Relaxed structures from a DFT study of BuSH adsorbed on α-cristobalite SiO2(101) with 4.9 single silanols per nm²

They can include metastable forms and reference structures, such as a clean host or a free molecule. Learned potentials proposed many of the starting structures, and made any amorphous part.

A slab (C4H26O64SSi32), relaxed in r2SCAN+rVV10 with the first 40 atoms held:
127
Lattice="12.8567 0 0 -2.0524 12.6918 0 0 0 29" pbc="T T F"
H 7.08 2.814 5
H 3.353 5.987 5
H -0.375 9.16 5
H 8.755 12.333 5
H 1.73 0.184 5.474
H 10.859 3.357 5.474
H 7.132 6.53 5.474
H 3.405 9.703 5.474
O 5.86 1.102 6.332
O 2.133 4.275 6.332
O 11.262 7.448 6.332
O 7.535 10.621 6.332
Si 6.589 2.542 6.355
Si 2.862 5.715 6.355
Si -0.866 8.888 6.355
Si 8.264 12.061 6.355
Si 2.254 0.294 6.843
O 9.267 0.518 6.773
Si 11.383 3.467 6.843
O 5.539 3.691 6.773
Si 7.656 6.64 6.843
O 1.812 6.864 6.773
Si 3.929 9.813 6.843
O 10.941 10.037 6.773
O 0 2.816 6.898
O 9.129 5.989 6.898
O 5.402 9.162 6.898
O 1.675 12.335 6.898
Si 5.232 0.017 7.345
O 2.383 1.84 7.29
Si 1.505 3.19 7.345
O 11.512 5.013 7.29
Si 10.634 6.363 7.345
O 7.785 8.186 7.29
Si 6.907 9.536 7.345
O 4.058 11.358 7.29
O 7.806 2.577 7.414
O 4.078 5.75 7.414
O 0.351 8.923 7.414
O 9.48 12.096 7.414
Si 10.776 11.241 7.842
Si 9.107 1.718 7.85
O 10.407 2.677 7.862
Si 5.377 4.891 7.854
O 6.679 5.846 7.864
Si 1.65 8.065 7.851
O 2.953 9.02 7.866
O -0.772 12.188 7.866
O 5.262 0.63 8.838
O 1.562 3.844 8.815
O 10.646 6.996 8.832
O 6.924 10.163 8.833
O 8.94 1.124 9.341
O 10.537 10.673 9.332
O 5.182 4.316 9.352
O 1.448 7.494 9.35
O 0.142 2.132 10.193
Si 4.654 0.394 10.311
Si 0.9 3.56 10.25
O 9.198 5.357 10.28
Si 9.999 6.76 10.291
O 5.488 8.504 10.271
Si 6.281 9.918 10.29
O 1.819 11.668 10.331
O 3.626 1.598 10.643
O -0.148 4.742 10.585
O 5.273 11.128 10.647
O 9.02 7.984 10.664
Si 11.092 10.868 10.834
Si 9.449 1.354 10.862
Si 5.684 4.511 10.882
Si 1.939 7.671 10.881
O -0.309 10.185 10.957
O 10.926 0.741 11.092
O 7.15 3.877 11.089
O 3.412 7.057 11.092
O 9.567 2.926 11.202
O -1.595 12.423 11.236
Si 12.473 1.107 11.339
O 5.801 6.076 11.265
O 2.038 9.223 11.32
O 5.824 0.421 11.421
O 2.051 3.588 11.386
Si 8.687 4.27 11.376
O 11.185 6.745 11.398
Si 4.953 7.443 11.377
O 7.448 9.915 11.408
Si 1.198 10.605 11.374
Si -0.366 5.855 11.736
O 8.415 0.592 11.833
Si 3.375 2.737 11.767
O 4.638 3.74 11.848
O 0.899 6.863 11.831
Si 8.799 9.125 11.796
O 10.074 10.122 11.84
Si 5.108 12.267 11.797
O -0.161 1.814 12.794
O 1.272 11.293 12.845
O 8.834 4.863 12.876
O 5.08 8.099 12.863
H 0.743 1.776 13.14
H -0.595 8.621 13.07
O 3.008 2.042 13.194
H -0.421 4.193 13.232
H 9.727 4.978 13.221
O -0.67 5.123 13.159
H 5.962 8.132 13.252
O 8.536 8.499 13.267
H 4.583 10.741 13.336
O 4.993 11.607 13.267
H 3.458 1.218 13.408
H 0.802 10.802 13.541
H 3.042 5.956 13.592
H 2.109 8.314 13.802
H 9.301 8.319 13.823
S -0.727 9.03 14.344
C 2.807 5.795 14.647
H 1.822 5.326 14.694
H 0.199 6.857 14.702
C 1.916 8.185 14.87
H 3.529 5.08 15.043
C 0.45 7.842 15.089
H 2.132 9.149 15.345
C 2.856 7.11 15.42
H 3.876 7.502 15.385
H 0.206 7.851 16.154
H 2.628 6.932 16.477

A slab (C4H26O64SSi32), relaxed in r2SCAN+rVV10 with the first 40 atoms held:
127
Lattice="12.8567 0 0 -2.0524 12.6918 0 0 0 29" pbc="T T F"
H 7.08 2.814 5
H 3.353 5.987 5
H -0.375 9.16 5
H 8.755 12.333 5
H 1.73 0.184 5.474
H 10.859 3.357 5.474
H 7.132 6.53 5.474
H 3.405 9.703 5.474
O 5.86 1.102 6.332
O 2.133 4.275 6.332
O 11.262 7.448 6.332
O 7.535 10.621 6.332
Si 6.589 2.542 6.355
Si 2.862 5.715 6.355
Si -0.866 8.888 6.355
Si 8.264 12.061 6.355
Si 2.254 0.294 6.843
O 9.267 0.518 6.773
Si 11.383 3.467 6.843
O 5.539 3.691 6.773
Si 7.656 6.64 6.843
O 1.812 6.864 6.773
Si 3.929 9.813 6.843
O 10.941 10.037 6.773
O 0 2.816 6.898
O 9.129 5.989 6.898
O 5.402 9.162 6.898
O 1.675 12.335 6.898
Si 5.232 0.017 7.345
O 2.383 1.84 7.29
Si 1.505 3.19 7.345
O 11.512 5.013 7.29
Si 10.634 6.363 7.345
O 7.785 8.186 7.29
Si 6.907 9.536 7.345
O 4.058 11.358 7.29
O 7.806 2.577 7.414
O 4.078 5.75 7.414
O 0.351 8.923 7.414
O 9.48 12.096 7.414
Si 9.106 1.72 7.852
O 10.408 2.675 7.863
Si 5.378 4.891 7.852
O 6.679 5.848 7.863
Si 1.649 8.064 7.852
O 2.953 9.018 7.864
Si 10.781 11.238 7.853
O -0.775 12.195 7.864
O 5.248 0.664 8.819
O 1.527 3.837 8.822
O 10.665 7.012 8.819
O 6.901 10.165 8.835
O 5.191 4.301 9.344
O 1.439 7.484 9.345
O 8.923 1.157 9.356
O 10.604 10.665 9.355
O 0.059 2.187 10.234
O 9.17 5.37 10.217
Si 9.976 6.775 10.25
O 1.739 11.698 10.242
Si 4.574 0.426 10.259
Si 0.85 3.601 10.26
O 5.445 8.557 10.316
Si 6.244 9.965 10.297
O 3.551 1.635 10.583
O -0.168 4.811 10.589
O 8.969 7.995 10.569
O 5.264 11.199 10.64
Si 9.392 1.393 10.889
Si 5.655 4.531 10.88
Si 1.919 7.694 10.878
Si 11.073 10.887 10.89
O 7.129 3.929 11.145
O 3.382 7.061 11.106
O 10.857 0.771 11.154
O 9.523 2.963 11.245
O 5.771 6.102 11.222
O 2.051 9.261 11.239
O -0.315 10.289 11.167
O -1.682 12.457 11.256
O 5.73 0.462 11.383
Si 12.405 1.148 11.375
O 2.004 3.616 11.395
Si 8.672 4.33 11.364
O 11.123 6.785 11.39
Si 4.916 7.462 11.396
O 7.429 9.97 11.406
Si 1.243 10.649 11.382
Si 3.329 2.752 11.737
Si -0.407 5.927 11.741
Si 8.75 9.099 11.732
O 4.6 3.748 11.827
O 0.858 6.929 11.833
O 10.015 10.104 11.836
Si 5.012 12.329 11.784
O 8.337 0.639 11.851
O -0.218 1.832 12.838
O 8.908 5.033 12.819
O 1.5 11.317 12.844
O 5.056 8.044 12.901
H 0.686 1.777 13.179
O 2.978 2.024 13.152
H 9.813 4.985 13.157
O -0.763 5.198 13.153
H 8.716 7.423 13.226
H 5.947 8.222 13.219
O 8.454 8.349 13.15
H 2.4 11.245 13.193
O 4.663 11.685 13.221
H 3.408 1.182 13.339
H -0.367 4.335 13.322
H 8.619 11.689 13.562
H 5.394 11.368 13.795
H -1.62 11.853 13.873
H 7.378 9.634 14.746
C 8.57 11.69 14.653
H 9.895 10.028 14.928
H 10.5 0.035 14.973
C -1.765 11.818 14.958
S 7.035 10.856 15.191
H 0.186 0.165 15.29
H -0.408 10.155 15.255
C 9.806 11.062 15.278
H 0.361 11.729 15.397
C -0.552 11.175 15.616
H 9.67 11.014 16.363
H -0.673 11.134 16.701

A slab (C4H26O64SSi32), relaxed in r2SCAN+rVV10 with the first 40 atoms held:
127
Lattice="12.8567 0 0 -2.0524 12.6918 0 0 0 29" pbc="T T F"
H 7.08 2.814 5
H 3.353 5.987 5
H -0.375 9.16 5
H 8.755 12.333 5
H 1.73 0.184 5.474
H 10.859 3.357 5.474
H 7.132 6.53 5.474
H 3.405 9.703 5.474
O 5.86 1.102 6.332
O 2.133 4.275 6.332
O 11.262 7.448 6.332
O 7.535 10.621 6.332
Si 6.589 2.542 6.355
Si 2.862 5.715 6.355
Si -0.866 8.888 6.355
Si 8.264 12.061 6.355
Si 2.254 0.294 6.843
O 9.267 0.518 6.773
Si 11.383 3.467 6.843
O 5.539 3.691 6.773
Si 7.656 6.64 6.843
O 1.812 6.864 6.773
Si 3.929 9.813 6.843
O 10.941 10.037 6.773
O 0 2.816 6.898
O 9.129 5.989 6.898
O 5.402 9.162 6.898
O 1.675 12.335 6.898
Si 5.232 0.017 7.345
O 2.383 1.84 7.29
Si 1.505 3.19 7.345
O 11.512 5.013 7.29
Si 10.634 6.363 7.345
O 7.785 8.186 7.29
Si 6.907 9.536 7.345
O 4.058 11.358 7.29
O 7.806 2.577 7.414
O 4.078 5.75 7.414
O 0.351 8.923 7.414
O 9.48 12.096 7.414
Si 9.107 1.72 7.853
O 10.408 2.677 7.863
Si 5.377 4.891 7.851
O 6.679 5.847 7.863
Si 1.649 8.064 7.853
O 2.953 9.018 7.864
Si 10.781 11.237 7.852
O -0.775 12.195 7.864
O 5.249 0.667 8.818
O 1.526 3.84 8.82
O 10.664 7.012 8.82
O 6.898 10.166 8.834
O 5.183 4.303 9.343
O 1.442 7.486 9.346
O 8.939 1.153 9.358
O 10.601 10.658 9.351
O 0.055 2.193 10.233
O 9.161 5.381 10.217
O 1.748 11.699 10.246
Si 4.576 0.43 10.259
Si 0.847 3.607 10.258
Si 9.974 6.781 10.252
O 5.448 8.56 10.324
Si 6.245 9.969 10.298
O 3.55 1.637 10.58
O -0.17 4.815 10.588
O 8.973 8.006 10.574
O 5.264 11.204 10.641
Si 9.399 1.399 10.892
Si 5.651 4.533 10.877
Si 1.921 7.696 10.88
Si 11.078 10.886 10.883
O 7.124 3.924 11.132
O 3.384 7.063 11.109
O 10.864 0.789 11.19
O 9.521 2.972 11.238
O 5.771 6.102 11.224
O 2.055 9.262 11.244
O -0.31 10.284 11.152
O -1.671 12.457 11.233
O 5.735 0.476 11.381
Si 12.424 1.149 11.379
O 2.003 3.622 11.389
Si 8.663 4.335 11.357
O 11.12 6.783 11.394
Si 4.918 7.464 11.402
O 7.433 9.986 11.402
Si 1.244 10.649 11.382
Si 3.327 2.756 11.732
Si -0.408 5.928 11.744
Si 8.753 9.115 11.732
O 4.599 3.749 11.828
O 0.858 6.929 11.833
O 10.019 10.117 11.837
Si 5.011 12.335 11.784
O 8.339 0.646 11.851
O -0.151 1.812 12.841
O 8.884 5.031 12.816
O 1.489 11.319 12.846
O 5.056 8.043 12.908
H 0.773 1.79 13.133
O 2.968 2.027 13.146
H 9.774 4.952 13.186
O -0.759 5.195 13.156
H 5.944 8.21 13.24
O 8.445 8.377 13.153
H 2.389 11.253 13.196
O 4.647 11.697 13.22
H 3.39 1.181 13.334
H -0.349 4.341 13.332
H 8.748 7.468 13.264
H 8.022 12.39 13.623
H 5.346 11.306 13.791
H 10.203 2.312 13.898
H 7.703 9.939 14.57
C 7.969 12.342 14.711
H 8.347 0.991 14.878
C 10.155 2.162 14.982
H 8.977 12.221 15.109
S 6.979 10.882 15.201
C 9.361 0.896 15.283
H 11.191 2.024 15.309
H 8.543 3.583 15.299
H 10.156 4.283 15.462
C 9.557 3.39 15.655
H 9.257 0.782 16.368
H 9.514 3.257 16.739

A slab (C4H26O64SSi32), relaxed in r2SCAN+rVV10 with the first 40 atoms held:
127
Lattice="12.8567 0 0 -2.0524 12.6918 0 0 0 29" pbc="T T F"
H 7.08 2.814 5
H 3.353 5.987 5
H -0.375 9.16 5
H 8.755 12.333 5
H 1.73 0.184 5.474
H 10.859 3.357 5.474
H 7.132 6.53 5.474
H 3.405 9.703 5.474
O 5.86 1.102 6.332
O 2.133 4.275 6.332
O 11.262 7.448 6.332
O 7.535 10.621 6.332
Si 6.589 2.542 6.355
Si 2.862 5.715 6.355
Si -0.866 8.888 6.355
Si 8.264 12.061 6.355
Si 2.254 0.294 6.843
O 9.267 0.518 6.773
Si 11.383 3.467 6.843
O 5.539 3.691 6.773
Si 7.656 6.64 6.843
O 1.812 6.864 6.773
Si 3.929 9.813 6.843
O 10.941 10.037 6.773
O 0 2.816 6.898
O 9.129 5.989 6.898
O 5.402 9.162 6.898
O 1.675 12.335 6.898
Si 5.232 0.017 7.345
O 2.383 1.84 7.29
Si 1.505 3.19 7.345
O 11.512 5.013 7.29
Si 10.634 6.363 7.345
O 7.785 8.186 7.29
Si 6.907 9.536 7.345
O 4.058 11.358 7.29
O 7.806 2.577 7.414
O 4.078 5.75 7.414
O 0.351 8.923 7.414
O 9.48 12.096 7.414
Si 9.1 1.718 7.851
O 10.408 2.668 7.865
Si 5.379 4.892 7.853
O 6.68 5.849 7.863
Si 1.65 8.065 7.856
O 2.953 9.019 7.864
Si 10.78 11.241 7.853
O -0.772 12.192 7.864
O 5.258 0.66 8.821
O 1.537 3.801 8.837
O 10.66 6.997 8.828
O 6.936 10.173 8.825
O 8.856 1.146 9.341
O 5.196 4.327 9.353
O 1.454 7.506 9.361
O 10.584 10.691 9.361
O 9.23 5.301 10.234
O 5.467 8.499 10.219
O 1.751 11.678 10.225
Si 4.584 0.409 10.258
O 0.05 2.163 10.264
Si 0.876 3.557 10.286
Si 9.997 6.728 10.269
Si 6.257 9.913 10.259
O 3.564 1.61 10.595
O -0.126 4.787 10.597
O 8.966 7.924 10.61
O 5.235 11.115 10.595
Si 9.36 1.32 10.869
Si 5.665 4.534 10.891
Si 1.921 7.705 10.901
Si 11.038 10.889 10.902
O 10.829 0.68 11.023
O 7.139 3.928 11.137
O 3.397 7.105 11.139
O -0.337 10.297 11.146
O 9.496 2.878 11.277
O 5.777 6.099 11.278
O 2.025 9.27 11.296
O -1.723 12.441 11.346
O 5.743 0.416 11.385
Si 12.34 1.132 11.382
O 2.026 3.557 11.422
Si 8.691 4.274 11.377
O 11.155 6.753 11.399
Si 4.945 7.477 11.371
O 7.412 9.915 11.393
Si 1.214 10.661 11.372
Si 8.736 9.054 11.746
Si 5.001 12.234 11.745
O 8.33 0.53 11.838
Si 3.369 2.717 11.772
O 4.609 3.754 11.827
Si -0.377 5.89 11.754
O 0.876 6.911 11.849
O 9.999 10.061 11.829
O 12.469 1.899 12.801
O 8.927 4.972 12.833
O 5.166 8.191 12.823
O 1.43 11.379 12.827
H 3.209 1.008 13.175
O 3.217 1.972 13.202
H 9.829 4.916 13.178
O -0.71 5.141 13.16
H 6.06 8.128 13.184
O 8.412 8.343 13.176
H 2.343 11.38 13.154
O 4.638 11.497 13.153
H -0.385 4.236 13.259
H 8.745 7.447 13.306
H 4.959 10.595 13.274
H -0.177 1.393 13.618
H -0.345 9.066 13.636
H -1.128 11.432 13.617
H 10.344 10.945 14.587
C -1.48 11.297 14.637
H 11.242 8.531 14.715
C -0.599 8.943 14.694
H 0.341 6.991 14.867
H 1.74 0.61 15.257
C 0.374 7.97 15.346
H 1.399 8.342 15.276
S 0.454 0.252 15.414
C -0.599 10.309 15.377
H 0.425 10.698 15.41
H 0.143 7.834 16.405
H -0.935 10.212 16.414
